Relaxed structures: Fm-3m Al(110) on Pnma BiCuS2(100)

5 cells of Al(110) on 1 of BiCuS2(100), with [001] along [010]; the film is strained by +2.3% and −2.2% in the plane and +0.5% along its normal. The learned potential PET-MAD placed the film on the substrate, for up to three pairs of terminations. DFT then relaxed up to 6 Å on each side of the interface, with the rest of the substrate held and the rest of the film rigid, and the same atoms of each slab alone.

The interface (45 Al, 16 Bi, 16 Cu and 32 S atoms), relaxed in r2SCAN+rVV10:
109
Lattice="3.8918 0 0 0 14.3842 0 0 0 50.4" pbc="T T F"
S 2.921 11.688 6.957
Bi 2.829 6.393 7.359
S 0.97 8.34 7.689
Bi 0.972 13.323 7.658
Cu 2.881 9.821 8.149
S 2.926 1.565 8.541
Cu 0.983 2.727 8.571
S 0.946 4.927 8.65
S 0.979 12.93 10.206
S 2.92 9.768 10.376
Bi 0.971 8.024 10.825
Cu 0.975 4.711 10.926
Bi 2.922 0.879 11.013
Cu 2.926 11.95 11.011
S 2.919 5.727 11.673
S 0.975 2.573 11.758
S 2.919 11.797 13.277
S 0.973 8.614 13.378
Cu 0.973 2.473 14.044
Bi 0.973 13.495 13.954
Cu 2.919 9.665 14.091
Bi 2.919 6.302 14.182
S 2.919 1.422 14.758
S 0.973 4.604 14.858
S 2.919 9.78 16.367
S 0.973 12.962 16.467
Bi 0.973 8.082 17.043
Cu 0.973 4.719 17.134
Cu 2.919 11.911 17.181
Bi 2.919 0.89 17.271
S 2.919 5.77 17.848
S 0.973 2.588 17.948
S 2.919 11.797 19.456
S 0.973 8.614 19.556
Bi 0.973 13.495 20.132
Cu 0.973 2.473 20.223
Cu 2.919 9.665 20.27
Bi 2.919 6.302 20.361
S 2.919 1.422 20.937
S 0.973 4.604 21.037
S 2.919 9.78 22.546
S 0.973 12.962 22.646
Bi 0.973 8.082 23.222
Cu 0.973 4.719 23.312
Bi 2.919 0.89 23.45
Cu 2.919 11.911 23.359
S 2.919 5.77 24.026
S 0.973 2.588 24.126
S 2.905 11.759 25.646
S 0.997 8.586 25.749
Cu 0.963 2.372 26.376
Bi 0.945 13.444 26.351
Bi 2.888 6.292 26.55
Cu 2.951 9.641 26.466
S 2.912 1.303 27.053
S 0.941 4.549 27.094
S 3.059 9.776 28.754
S 0.952 12.904 28.968
Cu 0.952 4.733 29.346
Bi 1.197 8.065 29.469
Bi 3.073 0.714 29.645
Cu 2.842 11.808 29.696
S 1.129 2.608 30.134
S 2.893 5.735 30.122
Al 2.043 11.354 32.102
Al 2.06 5.578 32.236
Al 1.943 8.502 32.231
Al 1.898 2.696 32.313
Al 2.007 14.161 32.365
Al 0.051 9.924 33.545
Al 0.019 1.26 33.637
Al 0.037 4.158 33.618
Al 0.069 7.034 33.584
Al 0.08 12.732 33.599
Al 2.013 11.324 35.029
Al 1.992 2.71 35.111
Al 2 5.603 35.087
Al 2.005 8.486 35.055
Al 2 14.2 35.105
Al 0.063 9.902 36.449
Al 0.058 1.274 36.474
Al 0.061 4.162 36.478
Al 0.062 7.045 36.458
Al 0.065 12.757 36.451
Al 2.01 2.716 37.864
Al 2.01 5.593 37.864
Al 2.01 8.47 37.864
Al 2.01 11.347 37.864
Al 2.01 14.223 37.864
Al 0.062 1.274 39.299
Al 0.062 4.151 39.299
Al 0.062 7.028 39.299
Al 0.062 9.905 39.299
Al 0.062 12.782 39.299
Al 2.01 2.71 40.68
Al 2.01 5.587 40.68
Al 2.01 8.463 40.68
Al 2.01 11.34 40.68
Al 2.01 14.217 40.68
Al 0.064 1.266 42.149
Al 0.064 4.143 42.149
Al 0.064 7.02 42.149
Al 0.064 9.896 42.149
Al 0.064 12.773 42.149
Al 2.011 2.703 43.477
Al 2.011 5.58 43.477
Al 2.011 8.457 43.477
Al 2.011 11.333 43.477
Al 2.011 14.21 43.477

The slab of Pnma BiCuS2(100) alone (16 Bi, 16 Cu and 32 S atoms), relaxed in r2SCAN+rVV10:
64
Lattice="3.8918 0 0 0 14.3842 0 0 0 38.4" pbc="T T F"
S 2.921 11.688 7.452
Bi 2.829 6.393 7.854
S 0.97 8.34 8.184
Bi 0.972 13.323 8.152
Cu 2.881 9.821 8.643
S 2.926 1.565 9.035
Cu 0.983 2.727 9.065
S 0.946 4.927 9.144
S 0.979 12.93 10.701
S 2.92 9.768 10.871
Bi 0.971 8.024 11.32
Cu 0.975 4.711 11.42
Bi 2.922 0.879 11.508
Cu 2.926 11.95 11.506
S 2.919 5.727 12.167
S 0.975 2.573 12.253
S 2.919 11.797 13.772
S 0.973 8.614 13.872
Bi 0.973 13.495 14.448
Cu 0.973 2.473 14.539
Cu 2.919 9.665 14.586
Bi 2.919 6.302 14.677
S 2.919 1.422 15.253
S 0.973 4.604 15.353
S 2.919 9.78 16.861
S 0.973 12.962 16.961
Bi 0.973 8.082 17.538
Cu 0.973 4.719 17.628
Cu 2.919 11.911 17.675
Bi 2.919 0.89 17.766
S 2.919 5.77 18.342
S 0.973 2.588 18.442
S 2.919 11.797 19.951
S 0.973 8.614 20.051
Bi 0.973 13.495 20.627
Cu 0.973 2.473 20.718
Cu 2.919 9.665 20.765
Bi 2.919 6.302 20.855
S 2.919 1.422 21.431
S 0.973 4.604 21.532
S 2.919 9.78 23.04
S 0.973 12.962 23.14
Bi 0.973 8.082 23.716
Cu 0.973 4.719 23.807
Bi 2.919 0.89 23.945
Cu 2.919 11.911 23.854
S 2.919 5.77 24.521
S 0.973 2.588 24.621
S 2.921 11.818 26.133
S 0.972 8.646 26.246
Cu 0.972 2.425 26.876
Bi 0.975 13.513 26.872
Bi 2.917 6.356 27.046
Cu 2.918 9.705 26.975
S 0.971 4.611 27.544
S 2.918 1.449 27.697
S 2.922 9.428 29.254
Cu 2.922 11.627 29.309
S 0.976 12.797 29.349
Cu 1.004 4.552 29.769
Bi 2.921 1.062 30.229
S 2.907 6.091 30.256
Bi 0.987 8.022 30.601
S 0.976 2.695 30.963

The strained slab of Fm-3m Al(110) alone (45 Al atoms), relaxed in r2SCAN+rVV10:
45
Lattice="3.8918 0 0 0 14.3842 0 0 0 25.6" pbc="T T F"
Al 2.003 2.723 7.197
Al 2.001 5.6 7.197
Al 2.003 8.476 7.195
Al 2.003 11.354 7.194
Al 2.002 14.231 7.196
Al 0.056 1.287 8.524
Al 0.056 4.163 8.523
Al 0.056 7.04 8.523
Al 0.056 9.917 8.522
Al 0.056 12.794 8.523
Al 2.002 2.73 9.986
Al 2.002 5.607 9.985
Al 2.002 8.484 9.985
Al 2.002 11.36 9.985
Al 2.003 14.237 9.986
Al 0.057 1.294 11.371
Al 0.057 4.171 11.37
Al 0.056 7.048 11.37
Al 0.057 9.925 11.37
Al 0.057 12.801 11.37
Al 2.003 2.736 12.793
Al 2.003 5.613 12.793
Al 2.003 8.49 12.793
Al 2.003 11.367 12.793
Al 2.003 14.244 12.793
Al 0.056 1.295 14.228
Al 0.056 4.171 14.228
Al 0.056 7.048 14.228
Al 0.056 9.925 14.228
Al 0.056 12.802 14.228
Al 2.004 2.73 15.608
Al 2.004 5.607 15.608
Al 2.004 8.484 15.608
Al 2.004 11.361 15.608
Al 2.004 14.238 15.608
Al 0.058 1.286 17.078
Al 0.058 4.163 17.078
Al 0.058 7.04 17.078
Al 0.058 9.917 17.078
Al 0.058 12.794 17.078
Al 2.005 2.723 18.405
Al 2.005 5.6 18.405
Al 2.005 8.477 18.405
Al 2.005 11.354 18.405
Al 2.005 14.231 18.405
